Relaxed structures: Pnma Bi2S3(100) on I-42m Cu2CdSnTe4(101)

3 cells of Bi2S3(100) on 3 of Cu2CdSnTe4(101), with [01-1] along [1-3-1]; the film is strained by +1.3% and −4.2% in the plane and +1.8% along its normal. The learned potential PET-MAD placed the film on the substrate, for up to three pairs of terminations. DFT then relaxed up to 6 Å on each side of the interface, with the rest of the substrate held and the rest of the film rigid, and the same atoms of each slab alone.

The interface (48 Bi, 12 Cd, 24 Cu, 72 S, 12 Sn and 48 Te atoms), relaxed in r2SCAN+rVV10:
216
Lattice="9.3205 6.9127 0 -9.3205 6.9127 0 0 0 60.48" pbc="T T F"
Te -7.27 7.304 7.582
Te -1.057 7.304 7.582
Te 5.157 7.304 7.582
Cu -2.826 5.901 8.447
Cu 3.388 5.901 8.447
Cu 0.281 12.813 8.447
Cd 0.604 2.093 9.142
Cd -2.503 9.006 9.142
Cd 3.711 9.006 9.142
Te -4.8 4.843 9.45
Te 1.414 4.843 9.45
Te -1.693 11.756 9.45
Cu -6.438 6.871 9.977
Cu -0.224 6.871 9.977
Cu 5.989 6.871 9.977
Te -1.597 1.739 10.882
Te -4.704 8.652 10.882
Te 1.51 8.652 10.882
Sn -3.082 4.052 11.502
Sn 3.132 4.052 11.502
Sn 0.025 10.964 11.502
Te -7.788 6.31 12.103
Te -1.574 6.31 12.103
Te 4.64 6.31 12.103
Cu 0 1.293 12.886
Cu -3.107 8.206 12.886
Cu 3.107 8.206 12.886
Te 1.566 3.177 13.663
Te -1.541 10.09 13.663
Te 4.673 10.09 13.663
Cd -6.214 5.447 14.273
Cd 0 5.447 14.273
Cd 6.214 5.447 14.273
Te -4.648 7.718 14.884
Te 1.566 7.718 14.884
Te 7.78 7.718 14.884
Cu -3.107 2.689 15.661
Cu 3.107 2.689 15.661
Cu 0 9.602 15.661
Te -1.566 4.585 16.46
Te 4.648 4.585 16.46
Te 1.541 11.497 16.46
Sn -3.107 6.844 17.049
Sn 3.107 6.844 17.049
Sn 0 13.757 17.049
Te 1.541 2.19 17.637
Te -1.566 9.103 17.637
Te 4.648 9.103 17.637
Cu 0 4.086 18.436
Cu -3.107 10.998 18.436
Cu 3.107 10.998 18.436
Te -4.648 5.97 19.213
Te 1.566 5.97 19.213
Te 7.78 5.97 19.213
Cd -6.214 8.24 19.824
Cd 0 8.24 19.824
Cd 6.214 8.24 19.824
Te -1.541 3.598 20.435
Te 4.673 3.598 20.435
Te 1.566 10.511 20.435
Cu -3.107 5.482 21.212
Cu 3.107 5.482 21.212
Cu 0 12.395 21.212
Te -7.78 7.377 22.011
Te -1.566 7.377 22.011
Te 4.648 7.377 22.011
Sn 0 2.724 22.599
Sn -3.107 9.636 22.599
Sn 3.107 9.636 22.599
Te -4.673 4.983 23.188
Te 1.541 4.983 23.188
Te -1.566 11.896 23.188
Cu -6.24 6.829 23.954
Cu 6.245 6.921 24.003
Cu -0.101 6.807 24.07
Te -4.691 8.718 24.669
Te 1.55 8.708 24.715
Te -1.57 1.976 24.781
Cd 3.14 4.102 25.355
Cd -0.099 10.897 25.358
Cd -3.213 4.235 25.55
Te -7.815 6.206 25.863
Te 4.618 6.477 25.957
Te -1.493 6.418 26.264
Cu 0.217 1.384 26.513
Cu 3.187 8.503 26.696
Cu -3.4 8.151 26.797
Te -1.775 10.078 27.433
Te 1.909 2.929 27.614
Sn 6.481 5.65 27.823
Te 4.54 10.395 27.804
Te 1.373 7.628 28.306
Sn -6.748 5.544 28.394
Te 7.979 7.847 28.572
Te -5.289 8.09 28.551
Sn -0.149 5.224 28.675
S 5.771 5.499 30.337
S 2.694 7.761 30.404
S -0.316 10.057 30.505
Bi 5.489 8.158 30.859
Bi 2.196 10.434 31.097
Bi -0.875 12.631 31.108
S 2.554 4.155 31.291
S -0.552 6.468 31.378
S -3.504 8.83 31.407
S -1.45 1.419 32.335
S -4.44 3.824 32.354
S -7.636 6.053 32.36
Bi 4.852 3.982 32.63
Bi 1.768 6.247 32.622
Bi -1.211 8.764 32.689
Bi 1.315 2.043 33.175
Bi -1.793 4.351 33.241
Bi -4.841 6.654 33.175
S 4.665 7.235 33.265
S 1.619 9.493 33.517
S -1.619 11.72 33.501
S 0.671 4.314 34.404
S -2.487 6.62 34.41
S -5.609 8.966 34.36
Bi 7.138 7.378 34.716
Bi 4.12 9.699 34.7
Bi 0.988 11.995 34.761
S 0.49 0.837 35.367
S -2.53 3.116 35.433
S -5.688 5.464 35.377
S 5.257 4.324 36.238
S 2.15 6.628 36.238
S -0.957 8.932 36.238
Bi 2.643 4.011 36.864
Bi -0.464 6.315 36.864
Bi -3.571 8.619 36.864
S 5.303 7.809 37.267
S 2.196 10.113 37.267
S -0.911 12.417 37.267
S 0.072 3.705 38.187
S -3.035 6.01 38.187
S -6.142 8.314 38.187
Bi 6.041 5.574 38.505
Bi 2.934 7.879 38.505
Bi -0.172 10.183 38.505
Bi 0.423 0.731 38.929
Bi -2.684 3.035 38.929
Bi -5.791 5.339 38.929
S 3.283 4.913 39.251
S 0.176 7.217 39.251
S -2.931 9.522 39.251
S 7.374 7.72 40.175
S 4.267 10.025 40.175
S 1.161 12.329 40.175
Bi 0.71 4.596 40.58
Bi -2.397 6.9 40.58
Bi -5.504 9.204 40.58
S 1.2 1.978 41.203
S -1.907 4.282 41.203
S -5.013 6.586 41.203
S 5.865 5.436 42.029
S 2.758 7.74 42.029
S -0.349 10.045 42.029
Bi 5.372 8.048 42.664
Bi 2.265 10.352 42.664
Bi -0.842 12.657 42.664
S 2.711 4.261 43.066
S -0.396 6.565 43.066
S -3.503 8.869 43.066
S -1.376 1.447 43.984
S -4.483 3.752 43.984
S -7.589 6.056 43.984
Bi 5.082 4.193 44.303
Bi 1.976 6.497 44.303
Bi -1.131 8.801 44.303
Bi 1.381 2.109 44.728
Bi -1.726 4.413 44.728
Bi -4.833 6.718 44.728
S 4.73 7.157 45.055
S 1.623 9.461 45.055
S -1.484 11.765 45.055
S 0.645 4.344 45.962
S -2.462 6.648 45.962
S -5.569 8.952 45.962
Bi 7.304 7.467 46.373
Bi 4.197 9.772 46.373
Bi 1.09 12.076 46.373
S 0.597 0.868 47.003
S -2.51 3.173 47.003
S -5.617 5.477 47.003
S 5.217 4.307 47.802
S 2.11 6.611 47.802
S -0.997 8.915 47.802
Bi 2.578 3.981 48.473
Bi -0.529 6.285 48.473
Bi -3.636 8.59 48.473
S 5.306 7.803 48.86
S 2.199 10.107 48.86
S -0.908 12.411 48.86
S 0 3.686 49.761
S -3.107 5.99 49.761
S -6.214 8.294 49.761
Bi 6 5.505 50.044
Bi 2.893 7.809 50.044
Bi -0.214 10.113 50.044
Bi 0.236 0.535 50.734
Bi -2.871 2.839 50.734
Bi -5.978 5.143 50.734
S 3.272 4.93 50.834
S 0.165 7.234 50.834
S -2.942 9.539 50.834
S 7.248 7.597 51.97
S 4.141 9.901 51.97
S 1.034 12.206 51.97
Bi 0.603 4.49 52.099
Bi -2.503 6.795 52.099
Bi -5.61 9.099 52.099
S 1.178 2.011 52.898
S -1.929 4.316 52.898
S -5.035 6.62 52.898

The strained slab of Pnma Bi2S3(100) alone (48 Bi and 72 S atoms), relaxed in r2SCAN+rVV10:
120
Lattice="9.3205 6.9127 0 -9.3205 6.9127 0 0 0 35.84" pbc="T T F"
S 5.829 5.421 6.648
S 2.722 7.725 6.647
S -0.385 10.03 6.648
Bi 5.255 7.906 7.443
Bi 2.148 10.21 7.442
Bi -0.958 12.514 7.442
S 2.58 4.114 7.575
S -0.527 6.418 7.575
S -3.634 8.722 7.575
S -1.389 1.442 8.697
S -4.496 3.746 8.697
S -7.603 6.05 8.696
Bi 4.89 3.966 8.807
Bi 1.783 6.27 8.807
Bi -1.324 8.574 8.807
Bi 1.34 2.027 9.501
Bi -1.767 4.331 9.502
Bi -4.874 6.636 9.502
S 4.659 7.117 9.784
S 1.552 9.422 9.784
S -1.554 11.726 9.783
S 0.649 4.315 10.683
S -2.458 6.62 10.683
S -5.565 8.924 10.683
Bi 7.24 7.421 11.066
Bi 4.133 9.725 11.066
Bi 1.026 12.029 11.066
S 0.564 0.834 11.735
S -2.544 3.139 11.736
S -5.65 5.443 11.735
S 5.262 4.296 12.541
S 2.156 6.6 12.541
S -0.951 8.904 12.541
Bi 2.648 3.983 13.168
Bi -0.459 6.287 13.168
Bi -3.566 8.591 13.168
S 5.308 7.781 13.57
S 2.201 10.085 13.57
S -0.906 12.389 13.57
S 0.077 3.677 14.49
S -3.03 5.982 14.49
S -6.137 8.286 14.49
Bi 6.047 5.546 14.809
Bi 2.94 7.851 14.809
Bi -0.167 10.155 14.809
Bi 0.428 0.703 15.232
Bi -2.679 3.007 15.232
Bi -5.786 5.311 15.232
S 3.288 4.885 15.555
S 0.181 7.189 15.555
S -2.925 9.494 15.555
S 7.379 7.692 16.478
S 4.273 9.997 16.478
S 1.166 12.301 16.478
Bi 0.715 4.568 16.883
Bi -2.392 6.872 16.883
Bi -5.498 9.177 16.883
S 1.205 1.95 17.506
S -1.901 4.254 17.506
S -5.008 6.558 17.506
S 5.87 5.408 18.333
S 2.763 7.712 18.333
S -0.344 10.017 18.333
Bi 5.377 8.02 18.968
Bi 2.27 10.325 18.968
Bi -0.837 12.629 18.968
S 2.716 4.233 19.37
S -0.391 6.537 19.37
S -3.498 8.841 19.37
S -1.371 1.419 20.288
S -4.477 3.724 20.288
S -7.584 6.028 20.288
Bi 5.088 4.165 20.607
Bi 1.981 6.469 20.607
Bi -1.126 8.773 20.607
Bi 1.386 2.081 21.032
Bi -1.721 4.386 21.032
Bi -4.828 6.69 21.032
S 4.735 7.129 21.359
S 1.628 9.433 21.359
S -1.479 11.737 21.359
S 0.65 4.316 22.265
S -2.457 6.62 22.265
S -5.564 8.924 22.265
Bi 7.309 7.439 22.676
Bi 4.202 9.744 22.676
Bi 1.095 12.048 22.676
S 0.602 0.841 23.307
S -2.505 3.145 23.307
S -5.612 5.449 23.307
S 5.222 4.279 24.105
S 2.115 6.583 24.105
S -0.992 8.888 24.105
Bi 2.583 3.953 24.777
Bi -0.524 6.258 24.777
Bi -3.631 8.562 24.777
S 5.311 7.775 25.163
S 2.204 10.079 25.163
S -0.902 12.383 25.163
S 0.005 3.658 26.065
S -3.102 5.962 26.065
S -6.209 8.266 26.065
Bi 6.005 5.477 26.348
Bi 2.898 7.781 26.348
Bi -0.209 10.085 26.348
Bi 0.241 0.507 27.038
Bi -2.866 2.811 27.038
Bi -5.972 5.115 27.038
S 3.277 4.902 27.138
S 0.17 7.207 27.138
S -2.937 9.511 27.138
S 7.253 7.569 28.274
S 4.146 9.873 28.274
S 1.039 12.178 28.274
Bi 0.609 4.463 28.403
Bi -2.498 6.767 28.403
Bi -5.605 9.071 28.403
S 1.183 1.983 29.202
S -1.923 4.288 29.202
S -5.03 6.592 29.202

The interface (48 Bi, 12 Cd, 24 Cu, 72 S, 12 Sn and 48 Te atoms), relaxed in r2SCAN+rVV10:
216
Lattice="9.3205 6.9127 0 -9.3205 6.9127 0 0 0 60.48" pbc="T T F"
Te -1.74 1.602 7.696
Te -4.846 8.514 7.696
Te 1.367 8.514 7.696
Te -7.605 6.287 8.521
Te -1.391 6.287 8.521
Te 4.822 6.287 8.521
Sn -2.703 3.856 8.762
Sn 3.51 3.856 8.762
Sn 0.403 10.768 8.762
Cu 0.068 1.114 9.518
Cu -3.039 8.027 9.518
Cu 3.174 8.027 9.518
Te 1.433 3.14 10.426
Te -1.674 10.053 10.426
Te 4.539 10.053 10.426
Cd -6.277 5.512 10.927
Cd -0.064 5.512 10.927
Cd 6.15 5.512 10.927
Te -4.604 7.695 11.565
Te 1.609 7.695 11.565
Te 7.823 7.695 11.565
Cu -3.096 2.671 12.339
Cu 3.117 2.671 12.339
Cu 0.01 9.583 12.339
Te -1.566 4.585 13.163
Te 4.648 4.585 13.163
Te 1.541 11.497 13.163
Sn -3.107 6.844 13.752
Sn 3.107 6.844 13.752
Sn 0 13.757 13.752
Te 1.541 2.19 14.34
Te -1.566 9.103 14.34
Te 4.648 9.103 14.34
Cu 0 4.086 15.139
Cu -3.107 10.998 15.139
Cu 3.107 10.998 15.139
Te -4.648 5.97 15.916
Te 1.566 5.97 15.916
Te 7.78 5.97 15.916
Cd -6.214 8.24 16.527
Cd 0 8.24 16.527
Cd 6.214 8.24 16.527
Te -1.541 3.598 17.138
Te 4.673 3.598 17.138
Te 1.566 10.511 17.138
Cu -3.107 5.482 17.915
Cu 3.107 5.482 17.915
Cu 0 12.395 17.915
Te -7.78 7.377 18.714
Te -1.566 7.377 18.714
Te 4.648 7.377 18.714
Sn 0 2.724 19.302
Sn -3.107 9.636 19.302
Sn 3.107 9.636 19.302
Te -4.673 4.983 19.891
Te 1.541 4.983 19.891
Te -1.566 11.896 19.891
Cu -6.214 6.878 20.69
Cu 0 6.878 20.69
Cu 6.214 6.878 20.69
Te -1.541 1.85 21.467
Te -4.648 8.762 21.467
Te 1.566 8.762 21.467
Cd -3.107 4.12 22.078
Cd 3.107 4.12 22.078
Cd 0 11.033 22.078
Te -7.755 6.391 22.688
Te -1.541 6.391 22.688
Te 4.673 6.391 22.688
Cu 0 1.362 23.465
Cu -3.107 8.275 23.465
Cu 3.107 8.275 23.465
Te -1.636 10.206 24.186
Te 4.603 10.226 24.167
Te 1.604 3.219 24.319
Sn 0.205 5.596 24.733
Sn 6.147 5.503 24.935
Sn -6.213 5.57 24.859
Te 7.791 7.742 25.474
Te -4.774 7.886 25.458
Te 1.598 7.892 25.52
Cu -2.911 2.923 25.858
Cu -0.191 9.642 26.193
Cu 2.855 2.798 26.576
Te -1.383 4.724 26.834
Te 1.352 11.603 26.836
Cd -2.655 7.239 27.12
Te 4.579 4.751 27.177
Cd 3.68 7.41 27.484
Cd 0.039 0.184 27.755
Cu 0.502 3.494 27.831
Te 5.179 9.71 28.118
Cu 2.715 10.146 28.347
Te -1.433 9.243 28.356
Te 1.973 1.884 28.862
Cu -3.148 11.011 29.169
S -1.384 12.527 29.578
S 1.519 9.624 30.204
S 4.541 7.222 30.327
Bi 7.127 7.809 30.762
Bi 1.031 12.201 30.866
S 4.874 3.734 31.059
Bi 4.041 9.785 31.106
S 1.455 5.963 31.229
S -1.681 8.242 31.473
S 0.478 1.004 32.217
S -5.699 5.563 32.239
S -2.605 3.428 32.333
Bi 3.851 5.839 32.455
Bi 0.665 8.021 32.596
Bi -2.537 10.252 32.825
Bi 0.188 3.866 33.041
Bi -6.161 8.415 32.956
Bi -2.985 6.115 33.147
S 6.628 6.781 33.14
S 0.329 11.319 33.18
S 3.453 8.848 33.53
S 2.595 3.771 34.19
S -0.531 6.119 34.318
S -3.806 8.461 34.367
Bi 9.085 6.957 34.564
Bi 6.027 9.223 34.648
Bi 2.864 11.5 34.617
S -6.888 7.247 35.184
S -0.619 2.663 35.287
S -3.832 4.967 35.364
S 4.07 6.126 36.129
S 0.963 8.43 36.129
S -2.144 10.734 36.129
Bi 4.563 3.509 36.755
Bi 1.456 5.813 36.755
Bi -1.651 8.117 36.755
S 7.223 7.307 37.158
S 4.116 9.611 37.158
S 1.009 11.915 37.158
S 1.992 3.203 38.078
S -1.115 5.507 38.078
S -4.222 7.812 38.078
Bi 4.854 7.377 38.397
Bi 1.748 9.681 38.397
Bi -1.359 11.985 38.397
Bi -0.764 2.533 38.82
Bi -3.871 4.837 38.82
Bi -6.978 7.141 38.82
S 5.203 4.411 39.143
S 2.096 6.715 39.143
S -1.011 9.02 39.143
S -0.027 0.306 40.066
S -3.133 2.61 40.066
S -6.24 4.914 40.066
Bi 2.63 4.094 40.471
Bi -0.477 6.398 40.471
Bi -3.584 8.702 40.471
S 0.013 3.78 41.094
S -3.094 6.084 41.094
S -6.2 8.388 41.094
S 4.678 7.238 41.92
S 1.571 9.543 41.92
S -1.536 11.847 41.92
Bi 7.291 7.546 42.556
Bi 4.185 9.85 42.556
Bi 1.078 12.155 42.556
S 4.631 3.758 42.958
S 1.524 6.063 42.958
S -1.583 8.367 42.958
S 0.544 0.945 43.876
S -2.563 3.249 43.876
S -5.67 5.554 43.876
Bi 3.896 5.995 44.195
Bi 0.789 8.299 44.195
Bi -2.318 10.603 44.195
Bi 0.194 3.911 44.62
Bi -2.913 6.215 44.62
Bi -6.02 8.52 44.62
S 6.65 6.655 44.947
S 3.543 8.959 44.947
S 0.436 11.263 44.947
S 2.564 3.842 45.853
S -0.543 6.146 45.853
S -3.649 8.45 45.853
Bi 9.223 6.965 46.264
Bi 6.117 9.27 46.264
Bi 3.01 11.574 46.264
S -0.59 2.671 46.895
S -3.697 4.975 46.895
S -6.804 7.279 46.895
S 4.03 6.109 47.693
S 0.923 8.413 47.693
S -2.184 10.718 47.693
Bi 4.498 3.479 48.364
Bi 1.391 5.783 48.364
Bi -1.716 8.088 48.364
S 7.226 7.3 48.751
S 4.119 9.605 48.751
S 1.012 11.909 48.751
S 1.92 3.183 49.653
S -1.187 5.488 49.653
S -4.294 7.792 49.653
Bi 4.813 7.307 49.936
Bi 1.706 9.611 49.936
Bi -1.401 11.915 49.936
Bi -0.951 2.337 50.625
Bi -4.058 4.641 50.625
Bi -7.165 6.945 50.625
S 5.192 4.428 50.726
S 2.085 6.732 50.726
S -1.022 9.037 50.726
S -0.153 0.182 51.862
S -3.26 2.486 51.862
S -6.367 4.791 51.862
Bi 2.523 3.988 51.99
Bi -0.584 6.293 51.99
Bi -3.691 8.597 51.99
S -0.009 3.813 52.79
S -3.116 6.118 52.79
S -6.223 8.422 52.79
